Relaxed structures from a DFT study of gaseous Si(OH)(OtBu); name: (tert-butoxo)(hydroxo)silicon

They can include metastable forms and fragments. An ion may have rearranged or come apart. Learned potentials proposed many of the starting structures.

The neutral form of Si(OH)(OtBu) (4 C, 10 H, 2 O and 1 Si atoms, singlet), relaxed in ωB97X-D3(BJ):
17
pbc="F F F"
Si 0.432 2.605 -0.23
O 1.658 1.927 -1.14
H 2.246 2.574 -1.546
C -1.477 -0.662 1.051
C -0.31 -0.131 0.22
C -0.458 -0.538 -1.246
C 1.026 -0.603 0.797
O -0.381 1.309 0.317
H -2.432 -0.285 0.653
H -1.383 -0.332 2.096
H -1.498 -1.763 1.03
H -0.47 -1.636 -1.337
H 0.378 -0.146 -1.844
H -1.402 -0.147 -1.655
H 1.865 -0.211 0.205
H 1.074 -1.703 0.791
H 1.132 -0.258 1.837

The cation of Si(OH)(OtBu) (4 C, 10 H, 2 O and 1 Si atoms, charge +1, doublet), relaxed in ωB97X-D3(BJ):
17
pbc="F F F"
Si 1.66 1.67 -0.426
O 1.757 3.06 -1.189
H 2.549 3.614 -1.256
C -1.451 0.108 0.98
C -0.297 -0.325 0.092
C -0.747 -1.109 -1.13
C 0.816 -1.019 0.864
O 0.272 0.961 -0.46
H -2.193 0.68 0.405
H -1.098 0.72 1.824
H -1.944 -0.787 1.387
H -1.215 -2.048 -0.799
H 0.105 -1.361 -1.779
H -1.487 -0.539 -1.709
H 1.665 -1.265 0.204
H 0.444 -1.964 1.285
H 1.164 -0.397 1.706
